Relaxed structures from a DFT study of interstitial H at the As core of the 90° Shockley partial in GaAs (F-43m)

They can include metastable forms and reference structures, such as a clean host or a free molecule. Learned potentials proposed many of the starting structures, and made any amorphous part.

The defect in the dipole's cell (As288Ga288H, charge -2, net moment 1 μB), relaxed in r2SCAN:
577
Lattice="19.6274 -19.6999 0.0151 21.968 19.6999 -0.0305 0 0 16.0337" pbc="T T T"
Ga 22.722 -15.991 0.011
As 22.624 -13.534 0.011
Ga 18 -12.71 0.01
Ga 24.906 -12.668 0.006
As 10.973 -10.267 0.011
As 17.968 -10.251 0.011
As 24.879 -10.227 0.009
Ga 20.289 -9.433 0.013
As 20.319 -6.979 0.019
As 27.203 -6.979 0.015
Ga 22.637 -6.151 0.019
Ga 29.508 -6.183 0.027
Ga 8.593 -6.116 0.013
Ga 15.699 -6.144 0.006
As 8.502 -3.659 0.016
As 15.823 -3.689 0.005
As 22.746 -3.701 0.029
As 29.547 -3.742 0.025
Ga 3.816 -2.863 0.009
Ga 18.186 -2.875 0.017
Ga 25.064 -2.866 0.025
As 18.517 -0.431 0.019
Ga 1.127 0.418 0.02
Ga 20.841 0.412 0.017
As 28.099 2.808 0.01
As 35.487 2.809 0.015
As 21.132 2.863 0.015
As 14.351 3 0
Ga 16.635 3.746 0.011
Ga 23.467 3.694 0.02
Ga 37.781 3.705 -0.008
As 30.584 6.078 -0.007
As 16.707 6.179 0.009
As 23.574 6.156 0.008
Ga 32.926 6.937 -0.016
Ga 19.001 6.986 0.003
Ga 25.899 6.981 0.018
As 12.13 9.422 -0.009
As 19.023 9.432 -0.002
As 25.94 9.442 -0.003
Ga 14.434 10.195 0.009
Ga 21.318 10.263 -0.008
Ga 28.266 10.262 0.001
As 14.416 12.624 0.028
As 21.284 12.716 -0.02
As 28.245 12.727 -0.015
Ga 16.696 13.452 -0.022
Ga 23.583 13.545 -0.019
Ga 31.864 -3.061 0.146
As 3.465 -0.411 0.078
As 25.305 -0.421 0.054
Ga 7.91 0.403 0.06
Ga 30.478 3.585 0.11
Ga 13.874 0.619 0.282
As 32.395 -0.68 0.55
Ga 11.634 0.614 1.313
As 34.684 -0.631 1.718
Ga 12.174 -6.053 1.943
As 12.235 -3.57 1.856
As 10.961 2.936 1.903
As 17 -16.822 2.014
Ga 19.295 -15.983 2.018
As 19.172 -13.53 2.012
As 26.045 -13.498 1.995
Ga 14.466 -12.75 2.008
Ga 21.477 -12.708 2.014
As 14.462 -10.267 2.006
As 21.443 -10.254 2.014
As 28.305 -10.248 1.998
Ga 30.613 -9.489 2.01
Ga 9.811 -9.396 2.02
Ga 16.797 -9.436 2.017
Ga 23.746 -9.419 2.018
As 30.602 -7.068 2.02
As 16.834 -6.969 2.026
As 23.775 -6.971 2.021
As 9.825 -6.902 2.011
Ga 19.173 -6.156 2.026
Ga 26.083 -6.149 2.018
As 5.029 -3.667 2.02
As 19.293 -3.698 2.038
As 26.178 -3.699 2.025
Ga 35.121 -3.036 1.969
Ga 21.632 -2.864 2.035
Ga 28.495 -2.893 2.039
Ga 14.678 -2.813 1.989
As 28.715 -0.434 2.001
Ga 17.485 0.403 2.048
Ga 39.316 0.425 1.974
As 4.238 2.876 2.001
As 17.708 2.86 2.015
As 24.611 2.87 2.026
Ga 34.143 3.563 1.988
Ga 20.012 3.69 2.021
Ga 26.99 3.67 2.032
Ga 6.491 3.762 1.964
Ga 13.204 3.823 1.977
As 20.123 6.147 2.009
As 27.071 6.144 2.014
As 34.096 6.067 1.98
As 13.265 6.241 2.007
Ga 29.423 6.931 2.017
Ga 8.702 7.024 1.953
Ga 15.572 6.98 2.012
Ga 22.43 6.983 2.011
As 15.582 9.412 2.016
As 22.469 9.442 1.999
As 29.458 9.424 1.997
Ga 17.871 10.233 2.003
Ga 24.781 10.276 1.999
As 17.84 12.677 1.994
As 24.761 12.736 1.989
Ga 20.121 13.518 1.986
Ga 27.078 13.573 1.993
As 20.024 15.969 1.973
Ga 22.297 16.814 1.974
As 21.994 19.272 1.985
Ga 32.906 -6.337 2.074
As 32.893 -3.929 2.144
Ga 7.347 -2.788 2.062
As 15.195 -0.403 2.07
As 21.894 -0.413 2.055
Ga 4.658 0.429 2.067
Ga 24.231 0.423 2.053
As 31.694 2.756 2.088
As 7.039 -0.334 2.206
Ga 31.036 0.356 2.273
As 11.746 -0.361 3.639
Ga 35.722 0.383 3.825
Ga 11.188 -2.75 3.916
As 38.114 -0.434 3.901
Ga 9.853 3.811 3.932
As 9.843 6.241 3.95
As 20.446 -16.822 4.021
Ga 22.735 -15.988 4.025
As 15.672 -13.55 4.007
As 22.621 -13.538 4.018
Ga 17.995 -12.721 4.013
Ga 24.912 -12.708 4.014
As 10.976 -10.268 4.016
As 17.97 -10.261 4.016
As 24.87 -10.263 4.018
Ga 27.166 -9.453 4.009
Ga 13.298 -9.392 4.001
Ga 20.291 -9.438 4.019
As 20.329 -6.983 4.023
As 27.166 -7.023 4.022
As 13.318 -6.903 3.984
Ga 29.47 -6.274 4.023
Ga 15.675 -6.113 4.028
Ga 22.646 -6.147 4.024
Ga 8.671 -6.002 4.021
As 29.482 -3.863 4.035
As 36.247 -3.773 4
As 22.765 -3.696 4.029
As 15.766 -3.648 4.043
As 8.699 -3.494 4.029
Ga 3.791 -2.873 4.013
Ga 18.149 -2.857 4.039
Ga 25.087 -2.864 4.034
As 3.458 -0.418 4.02
As 25.363 -0.416 4.04
Ga 1.143 0.423 3.999
As 28.135 2.813 4.045
As 35.409 2.835 3.971
As 14.275 2.869 3.965
As 21.136 2.866 4.027
As 7.57 3.004 3.994
Ga 16.573 3.674 4.011
Ga 23.471 3.703 4.025
Ga 37.741 3.688 3.968
As 16.678 6.127 4.012
As 30.588 6.082 4.039
As 23.585 6.167 4.013
Ga 32.927 6.935 3.992
Ga 12.135 7.025 4.01
Ga 18.977 6.954 4.011
Ga 25.915 6.996 4.01
As 12.128 9.448 4.014
As 19.011 9.406 4.003
As 25.962 9.465 3.999
Ga 14.443 10.188 4.03
Ga 21.306 10.247 4.002
Ga 28.295 10.301 3.993
As 21.276 12.702 3.992
As 28.305 12.786 3.988
Ga 16.691 13.48 3.999
Ga 23.573 13.534 3.99
As 23.467 15.988 3.98
Ga 18.86 16.813 3.962
Ga 31.743 -3.048 4.118
As 18.474 -0.412 4.109
Ga 27.715 0.348 4.073
Ga 14.043 0.395 4.058
Ga 20.811 0.416 4.076
Ga 30.55 3.582 4.094
As 14.43 12.61 4.053
Ga 8.074 0.616 4.293
As 31.333 -0.673 4.466
Ga 10.308 0.606 5.335
As 34.86 -0.475 5.896
Ga 39.257 0.412 5.926
As 10.935 2.929 5.913
As 16.955 -16.829 6.009
Ga 19.266 -15.997 6.018
As 19.161 -13.54 6.02
As 26.045 -13.495 6.032
Ga 14.498 -12.711 6.01
Ga 21.47 -12.717 6.023
As 21.435 -10.261 6.025
As 14.48 -10.241 6.001
As 28.311 -10.247 6.012
Ga 30.613 -9.463 6.034
Ga 9.81 -9.394 6.017
Ga 16.813 -9.427 6.017
Ga 23.739 -9.427 6.02
As 16.851 -6.968 6.016
As 23.767 -6.979 6.03
As 30.605 -7.037 6.04
As 9.824 -6.902 6.023
Ga 19.188 -6.154 6.026
Ga 26.075 -6.165 6.03
Ga 12.17 -6.054 6.007
As 5.005 -3.696 6.008
As 19.313 -3.701 6.027
As 26.162 -3.723 6.042
As 12.222 -3.568 6.009
Ga 21.653 -2.867 6.035
Ga 28.456 -2.9 6.02
Ga 35.09 -2.94 5.984
Ga 7.309 -2.809 6.012
As 28.951 -0.523 5.975
As 21.962 -0.42 6.048
Ga 24.29 0.421 6.049
As 4.237 2.882 6.017
As 17.68 2.858 6.026
As 24.609 2.875 6.029
Ga 13.226 3.718 5.98
Ga 19.998 3.682 6.022
Ga 26.973 3.69 6.019
Ga 34.21 3.662 6.01
Ga 6.499 3.766 6.024
As 20.115 6.142 6.017
As 34.146 6.135 5.99
As 13.252 6.167 5.999
As 27.066 6.159 6.014
Ga 15.555 6.947 6.017
Ga 8.709 7.017 5.971
Ga 22.426 6.976 6.013
Ga 29.409 6.971 6.012
As 15.581 9.383 6.025
As 22.465 9.434 6.006
As 29.45 9.451 6.002
Ga 17.869 10.218 6.005
Ga 24.777 10.264 6
As 17.844 12.663 5.993
As 24.751 12.721 5.992
Ga 20.119 13.527 5.991
Ga 27.065 13.552 5.985
As 20.02 15.984 5.972
Ga 22.296 16.828 5.98
As 21.989 19.287 5.966
Ga 32.906 -6.284 6.06
As 32.878 -3.86 6.094
Ga 14.632 -2.784 6.069
As 6.757 -0.399 6.097
Ga 4.48 0.419 6.056
Ga 17.295 0.414 6.102
As 31.892 2.777 6.073
As 14.905 -0.333 6.215
Ga 32.568 0.364 6.243
As 10.199 -0.385 7.642
Ga 10.812 -2.773 7.916
Ga 35.935 0.364 7.901
Ga 9.869 3.781 7.934
As 20.432 -16.824 8.024
Ga 22.722 -15.99 8.028
As 15.678 -13.537 8.017
As 22.624 -13.533 8.028
Ga 17.999 -12.711 8.026
Ga 24.906 -12.667 8.023
As 10.975 -10.255 8.024
As 17.969 -10.251 8.027
As 24.881 -10.226 8.026
Ga 13.31 -9.419 8.009
Ga 20.29 -9.432 8.03
Ga 27.184 -9.417 8.016
As 20.325 -6.976 8.036
As 27.206 -6.975 8.033
As 13.351 -6.945 7.99
Ga 29.512 -6.18 8.046
Ga 8.594 -6.114 8.028
Ga 15.701 -6.142 8.023
Ga 22.644 -6.147 8.037
As 36.248 -3.797 7.969
As 8.503 -3.657 8.033
As 15.826 -3.686 8.023
As 22.763 -3.694 8.046
As 29.554 -3.736 8.043
Ga 3.815 -2.862 8.025
Ga 18.189 -2.873 8.036
Ga 25.088 -2.862 8.048
As 18.522 -0.429 8.038
As 25.407 -0.418 8.038
As 38.244 -0.439 7.968
Ga 1.121 0.418 8.034
Ga 20.849 0.411 8.039
Ga 27.789 0.361 7.978
As 28.139 2.829 8.005
As 35.433 2.812 8
As 7.628 2.884 8.004
As 21.125 2.863 8.029
As 14.35 3.001 8.018
Ga 30.545 3.594 8
Ga 16.634 3.747 8.03
Ga 23.456 3.698 8.021
Ga 37.742 3.701 7.995
As 30.586 6.095 8.001
As 9.838 6.214 7.97
As 16.706 6.18 8.027
As 23.573 6.158 8.02
Ga 12.134 6.994 8.001
Ga 18.999 6.987 8.02
Ga 25.9 6.981 8.012
Ga 32.923 6.952 7.985
As 12.129 9.424 8.012
As 19.023 9.433 8.014
As 25.939 9.443 8.008
Ga 14.436 10.19 8.024
Ga 21.318 10.264 8.008
Ga 28.261 10.273 8
As 14.418 12.616 8.04
As 21.284 12.718 7.997
As 28.243 12.734 7.998
Ga 16.691 13.463 7.989
Ga 23.583 13.547 7.997
As 23.482 16.001 7.986
Ga 18.862 16.796 7.978
Ga 31.868 -3.022 8.146
As 3.461 -0.411 8.094
Ga 7.91 0.403 8.077
Ga 13.871 0.621 8.301
As 32.414 -0.625 8.51
Ga 11.633 0.615 9.332
As 34.686 -0.621 9.746
As 12.236 -3.568 9.873
As 10.961 2.937 9.921
As 16.984 -16.823 10.016
Ga 19.285 -15.984 10.028
As 19.172 -13.531 10.028
As 26.045 -13.496 10.012
Ga 14.479 -12.74 10.022
Ga 21.477 -12.707 10.03
As 14.467 -10.259 10.022
As 21.445 -10.253 10.031
As 28.305 -10.243 10.017
Ga 30.611 -9.479 10.03
Ga 9.816 -9.39 10.032
Ga 16.802 -9.431 10.033
Ga 23.748 -9.416 10.035
As 30.6 -7.056 10.045
As 16.839 -6.965 10.043
As 23.781 -6.967 10.039
As 9.826 -6.897 10.028
Ga 19.179 -6.152 10.042
Ga 12.176 -6.05 9.959
Ga 26.09 -6.141 10.039
As 5.029 -3.666 10.038
As 26.198 -3.691 10.05
Ga 35.122 -3.028 9.979
Ga 14.679 -2.811 10.005
As 28.797 -0.431 10.049
Ga 39.302 0.423 9.982
As 31.705 2.777 10.035
As 4.238 2.877 10.017
As 17.708 2.861 10.032
As 24.593 2.867 10.026
Ga 34.158 3.596 9.999
Ga 20.012 3.692 10.037
Ga 26.951 3.672 9.996
Ga 6.491 3.763 9.981
Ga 13.205 3.824 9.995
As 20.123 6.149 10.025
As 27.066 6.148 10.015
As 34.107 6.087 9.981
As 13.265 6.242 10.025
Ga 8.702 7.027 9.971
Ga 15.572 6.982 10.03
Ga 22.43 6.984 10.024
Ga 29.404 6.98 9.988
As 15.581 9.414 10.034
As 22.47 9.443 10.015
As 29.451 9.457 10.004
Ga 17.87 10.236 10.017
Ga 24.781 10.276 10.012
As 17.838 12.68 10.005
As 24.76 12.736 10.005
Ga 20.118 13.521 10.001
Ga 27.077 13.573 10.009
As 20.018 15.972 9.984
Ga 22.293 16.816 9.988
As 21.985 19.273 9.997
Ga 32.906 -6.33 10.075
As 32.9 -3.926 10.133
As 19.303 -3.695 10.054
Ga 21.645 -2.861 10.051
Ga 28.522 -2.888 10.072
Ga 7.347 -2.788 10.079
As 15.195 -0.402 10.086
As 21.938 -0.413 10.06
Ga 4.656 0.429 10.083
Ga 17.485 0.404 10.064
Ga 24.298 0.409 10.051
As 7.038 -0.334 10.223
Ga 31.14 0.362 10.304
As 11.745 -0.361 11.657
Ga 30.259 3.793 11.688
Ga 35.729 0.371 11.84
Ga 11.188 -2.75 11.933
As 38.123 -0.434 11.924
Ga 9.852 3.812 11.949
As 20.443 -16.821 12.031
Ga 22.732 -15.987 12.039
As 15.676 -13.55 12.023
As 22.623 -13.536 12.035
Ga 17.999 -12.719 12.031
Ga 24.913 -12.703 12.031
As 10.977 -10.265 12.035
As 17.972 -10.26 12.032
As 24.875 -10.257 12.036
Ga 13.303 -9.39 12.018
Ga 20.293 -9.436 12.036
Ga 27.17 -9.441 12.027
As 20.333 -6.981 12.039
As 27.176 -7.007 12.043
As 13.319 -6.901 12
Ga 29.475 -6.231 12.048
Ga 15.677 -6.112 12.044
Ga 22.65 -6.144 12.043
Ga 8.671 -6.002 12.039
As 36.25 -3.779 12.008
As 22.775 -3.693 12.047
As 8.699 -3.494 12.046
Ga 3.789 -2.874 12.03
As 3.455 -0.419 12.035
Ga 1.139 0.423 12.012
As 28.044 2.812 12.044
As 35.42 2.829 11.976
As 14.277 2.869 11.983
As 21.139 2.866 12.04
As 7.57 3.004 12.011
Ga 16.575 3.676 12.029
Ga 23.474 3.701 12.041
Ga 37.753 3.686 11.982
As 16.679 6.129 12.03
As 9.843 6.242 11.966
As 23.584 6.165 12.026
As 30.575 6.176 12.041
Ga 32.962 6.94 11.996
Ga 12.134 7.028 12.026
Ga 18.978 6.955 12.028
Ga 25.91 6.997 12.016
As 19.011 9.407 12.018
As 12.128 9.452 12.031
As 25.961 9.466 12.014
Ga 14.441 10.197 12.045
Ga 21.307 10.248 12.018
Ga 28.291 10.304 12.015
As 21.275 12.703 12.007
As 28.304 12.788 12.007
Ga 16.69 13.477 12.011
Ga 23.572 13.534 12.006
As 23.464 15.987 11.995
Ga 18.861 16.812 11.978
As 29.52 -3.817 12.077
As 15.768 -3.647 12.057
Ga 31.801 -3.003 12.109
Ga 18.152 -2.856 12.052
Ga 25.099 -2.861 12.06
As 18.485 -0.412 12.116
As 25.4 -0.415 12.063
Ga 14.043 0.395 12.074
Ga 20.826 0.413 12.076
As 14.424 12.62 12.064
Ga 27.783 0.297 12.152
Ga 8.073 0.617 12.31
As 31.425 -0.657 12.436
H 31.391 2.801 13.042
Ga 10.307 0.606 13.352
As 34.94 -0.512 13.935
Ga 39.268 0.409 13.947
As 10.935 2.929 13.93
As 16.963 -16.831 14.026
Ga 19.272 -15.998 14.033
As 19.163 -13.54 14.038
As 26.045 -13.493 14.049
Ga 14.506 -12.71 14.026
Ga 21.471 -12.715 14.04
As 21.438 -10.259 14.042
As 14.481 -10.241 14.019
As 28.311 -10.244 14.028
Ga 30.612 -9.457 14.049
Ga 9.812 -9.397 14.041
Ga 16.814 -9.427 14.034
Ga 23.741 -9.422 14.037
As 16.85 -6.968 14.033
As 23.771 -6.973 14.049
As 9.824 -6.905 14.041
Ga 19.187 -6.155 14.041
Ga 12.17 -6.056 14.025
Ga 26.079 -6.149 14.049
As 5.004 -3.698 14.026
As 19.31 -3.702 14.041
As 12.222 -3.569 14.026
Ga 35.114 -2.97 14.012
Ga 21.65 -2.868 14.048
Ga 7.307 -2.809 14.029
As 4.234 2.882 14.031
As 17.685 2.857 14.042
As 24.607 2.872 14.048
Ga 13.226 3.718 13.996
Ga 20.004 3.68 14.04
Ga 34.332 3.669 14.044
Ga 6.497 3.767 14.04
As 20.118 6.141 14.034
As 34.151 6.131 14.011
As 13.253 6.167 14.014
As 27.049 6.172 14.035
Ga 8.709 7.019 13.987
Ga 15.555 6.952 14.034
Ga 22.429 6.974 14.032
As 15.578 9.389 14.042
As 22.466 9.432 14.022
As 29.45 9.451 14.025
Ga 17.869 10.218 14.021
Ga 24.777 10.26 14.02
As 17.843 12.661 14.008
As 24.751 12.718 14.009
Ga 20.118 13.526 14.007
Ga 27.065 13.548 14.006
As 20.02 15.982 13.989
Ga 22.297 16.826 13.998
As 21.997 19.286 13.985
As 30.606 -7.032 14.056
Ga 32.907 -6.274 14.078
As 32.886 -3.852 14.11
As 26.182 -3.707 14.067
Ga 14.632 -2.784 14.084
Ga 28.47 -2.821 14.052
As 28.98 -0.451 14.127
As 6.755 -0.399 14.112
As 21.954 -0.42 14.056
Ga 4.479 0.419 14.071
Ga 17.301 0.413 14.112
Ga 24.279 0.415 14.056
Ga 26.96 3.714 14.066
Ga 29.383 6.974 14.06
As 14.909 -0.334 14.228
Ga 32.652 0.227 14.288
As 32.097 2.652 14.412
As 10.198 -0.386 15.658
Ga 10.812 -2.774 15.932
Ga 35.972 0.362 15.932
Ga 9.868 3.78 15.949
As 20.434 -16.824 16.042
As 15.68 -13.536 16.038
Ga 13.307 -9.424 16.028
Ga 27.183 -9.419 16.032
As 13.349 -6.949 16.008
As 36.259 -3.812 16.001
As 38.27 -0.446 15.997
Ga 27.651 0.331 15.975
As 7.626 2.884 16.02
As 9.838 6.213 15.986
Ga 12.135 6.992 16.015
As 23.482 15.999 16.003
Ga 18.87 16.789 16.002
